Relaxed structures from a DFT study of Se on Si's site in SiGe (F-43m); an ordered alloy

They can include metastable forms, forms that only their symmetry keeps from distorting, and reference structures, such as a clean host or a free molecule. Many lattices were held, and may come from another functional. Learned potentials proposed many of the starting structures, and made any amorphous part.

A supercell with the defect (108 Ge, 1 Se and 107 Si atoms), relaxed in r2SCAN:
216
Lattice="-0.0001 0 -16.6403 16.6402 0 0.0001 0 -16.6402 0" pbc="T T T"
Ge 2.776 -13.863 -16.638
Ge -0.001 -11.092 -16.639
Ge 11.09 -11.09 -16.639
Ge 13.863 -2.776 -16.638
Ge 16.525 -16.524 -16.489
Ge 2.877 -2.877 -16.537
Si 12.479 -15.254 -15.253
Si 6.939 -15.249 -15.252
Si 4.162 -12.475 -15.252
Si 9.706 -12.478 -15.253
Si 15.253 -12.48 -15.254
Si 1.386 -9.707 -15.253
Si 6.932 -9.704 -15.254
Si 12.478 -9.706 -15.253
Si 4.158 -6.93 -15.256
Si 9.704 -6.933 -15.254
Si 15.249 -6.939 -15.252
Si 6.93 -4.158 -15.256
Si 12.475 -4.162 -15.252
Si 9.707 -1.386 -15.253
Si 1.398 -15.227 -15.223
Si 1.363 -4.173 -15.24
Si 4.174 -1.363 -15.24
Si 15.228 -1.397 -15.224
Ge 2.774 -16.636 -13.856
Ge 0.001 -13.852 -13.852
Ge 5.548 -13.866 -13.866
Ge 11.093 -13.866 -13.867
Ge 2.775 -11.09 -13.864
Ge 8.32 -11.091 -13.866
Ge 13.866 -11.093 -13.867
Ge -0.002 -8.324 -13.865
Ge 5.546 -8.317 -13.867
Ge 11.092 -8.32 -13.866
Ge 2.771 -5.55 -13.863
Ge 8.317 -5.546 -13.867
Ge 13.866 -5.547 -13.866
Ge 5.55 -2.771 -13.863
Ge 11.09 -2.775 -13.864
Ge 16.635 -2.773 -13.856
Ge 8.324 0.002 -13.865
Ge 13.852 -0.001 -13.853
Si 9.708 -15.252 -12.478
Si 15.253 -15.253 -12.483
Si 4.162 -15.249 -12.475
Si 1.387 -12.466 -12.469
Si 6.933 -12.478 -12.48
Si 12.48 -12.48 -12.481
Si 4.16 -9.704 -12.481
Si 9.706 -9.706 -12.48
Si 15.252 -9.708 -12.478
Si 1.381 -6.936 -12.477
Si 6.931 -6.931 -12.483
Si 12.478 -6.933 -12.48
Si 4.158 -4.158 -12.483
Si 9.704 -4.16 -12.481
Si 15.249 -4.162 -12.475
Si 1.386 -1.386 -12.474
Si 6.936 -1.381 -12.477
Si 12.465 -1.387 -12.469
Ge 16.638 -16.638 -11.091
Ge 2.773 -13.863 -11.091
Ge 8.32 -13.866 -11.093
Ge 13.867 -13.867 -11.094
Ge 0.001 -11.09 -11.088
Ge 5.547 -11.091 -11.094
Ge 11.094 -11.094 -11.093
Ge 2.774 -8.32 -11.093
Ge 8.319 -8.319 -11.095
Ge 13.865 -8.32 -11.093
Ge -0.002 -5.549 -11.09
Ge 5.546 -5.546 -11.096
Ge 11.091 -5.547 -11.094
Ge 2.775 -2.775 -11.09
Ge 8.32 -2.774 -11.093
Ge 13.863 -2.773 -11.091
Ge 5.549 0.002 -11.09
Ge 11.09 -0.001 -11.088
Si 1.387 -15.252 -9.707
Si 6.935 -15.252 -9.706
Si 12.48 -15.253 -9.707
Si 4.16 -12.478 -9.707
Si 9.707 -12.48 -9.707
Si 15.253 -12.48 -9.707
Si 1.387 -9.705 -9.709
Si 6.934 -9.706 -9.708
Si 12.479 -9.707 -9.707
Si 4.16 -6.933 -9.709
Si 9.706 -6.933 -9.708
Si 15.252 -6.935 -9.706
Si 1.386 -4.161 -9.707
Si 6.933 -4.16 -9.709
Si 12.478 -4.16 -9.707
Si 4.161 -1.386 -9.707
Si 9.705 -1.387 -9.709
Si 15.252 -1.387 -9.707
Ge 0 -13.867 -8.32
Ge 5.547 -13.866 -8.32
Ge 11.095 -13.867 -8.319
Ge 2.775 -11.09 -8.324
Ge 8.32 -11.094 -8.32
Ge 13.867 -11.095 -8.319
Ge 0.001 -8.326 -8.324
Ge 5.548 -8.32 -8.322
Ge 11.094 -8.32 -8.32
Ge 2.775 -5.55 -8.323
Ge 8.32 -5.547 -8.322
Ge 13.866 -5.547 -8.321
Ge 0 -2.775 -8.321
Ge 5.55 -2.775 -8.323
Ge 11.09 -2.775 -8.324
Ge 2.775 0.001 -8.321
Ge 8.326 -0.001 -8.323
Ge 13.867 0 -8.32
Si 4.16 -15.254 -6.934
Si 9.707 -15.253 -6.934
Si 15.254 -15.254 -6.933
Si 1.385 -12.472 -6.941
Si 6.933 -12.48 -6.934
Si 12.48 -12.481 -6.933
Si 4.16 -9.706 -6.936
Si 9.707 -9.707 -6.934
Si 15.253 -9.707 -6.934
Si 1.387 -6.944 -6.948
Si 6.933 -6.933 -6.936
Si 12.48 -6.932 -6.934
Si 4.162 -4.162 -6.939
Si 9.706 -4.16 -6.936
Si 15.253 -4.16 -6.934
Si 1.388 -1.388 -6.936
Si 6.944 -1.387 -6.948
Si 12.472 -1.386 -6.942
Ge 2.774 -13.859 -5.554
Ge 2.773 -8.323 -5.551
Ge 0.001 -5.561 -5.562
Ge 2.776 -2.776 -5.55
Ge 8.323 -2.773 -5.551
Ge 13.859 -2.774 -5.554
Ge 5.561 -0.001 -5.562
Ge 8.32 -13.867 -5.546
Ge 13.869 -13.869 -5.545
Ge 0 -11.094 -5.547
Ge 5.547 -11.093 -5.548
Ge 11.095 -11.095 -5.547
Ge 8.32 -8.32 -5.548
Ge 13.867 -8.319 -5.546
Ge 5.548 -5.547 -5.548
Ge 11.093 -5.547 -5.547
Ge 0.003 -0.003 -5.546
Ge 11.094 -0.001 -5.547
Si 6.931 -15.253 -4.16
Si 12.481 -15.254 -4.16
Si 1.385 -15.24 -4.174
Si 4.16 -12.48 -4.16
Si 9.707 -12.48 -4.161
Si 15.254 -12.481 -4.16
Si 1.387 -9.706 -4.162
Si 6.935 -9.708 -4.161
Si 12.48 -9.707 -4.161
Si 4.162 -6.939 -4.165
Si 9.708 -6.935 -4.161
Si 15.253 -6.931 -4.16
Si 1.398 -4.19 -4.186
Si 6.939 -4.162 -4.165
Si 12.479 -4.16 -4.16
Si 4.19 -1.398 -4.186
Si 9.706 -1.387 -4.162
Si 15.239 -1.385 -4.174
Ge 2.924 -16.525 -2.889
Ge 16.525 -2.924 -2.89
Ge 8.322 -16.638 -2.776
Ge 0.003 -13.867 -2.77
Ge 5.561 -13.852 -2.772
Ge 11.094 -13.867 -2.773
Ge 2.775 -11.092 -2.774
Ge 8.326 -11.09 -2.772
Ge 13.867 -11.093 -2.773
Ge 5.549 -8.324 -2.775
Ge 11.09 -8.326 -2.772
Ge 16.638 -8.322 -2.776
Ge 2.774 -5.557 -2.778
Ge 13.852 -5.561 -2.772
Ge 8.324 -5.549 -2.775
Ge 5.557 -2.773 -2.778
Ge 11.092 -2.775 -2.774
Ge 13.868 -0.003 -2.77
Si 9.706 -15.252 -1.387
Si 4.19 -15.227 -1.375
Si 15.239 -15.239 -1.388
Si 1.388 -12.477 -1.386
Si 6.944 -12.466 -1.387
Si 12.472 -12.472 -1.388
Si 4.161 -9.707 -1.387
Si 9.705 -9.705 -1.387
Si 15.252 -9.706 -1.387
Si 1.386 -6.939 -1.388
Si 6.937 -6.936 -1.392
Si 12.466 -6.944 -1.387
Si 4.173 -4.173 -1.41
Si 9.707 -4.161 -1.387
Si 15.228 -4.19 -1.376
Se 1.387 -1.387 -1.386
Si 6.939 -1.386 -1.387
Si 12.477 -1.388 -1.386
Ge 5.557 -16.636 0
Ge 8.323 -13.863 0
Ge 13.859 -13.859 0.001
Ge 5.55 -11.09 0.001
Ge 2.775 -8.323 0.002
Ge 8.32 -8.32 0.001
Ge 13.863 -8.323 0
Ge 5.55 -5.55 -0.002
Ge 16.636 -5.557 0
Ge 11.09 -5.55 0.002
Ge 8.324 -2.775 0.002
Ge 11.093 0.001 0.002
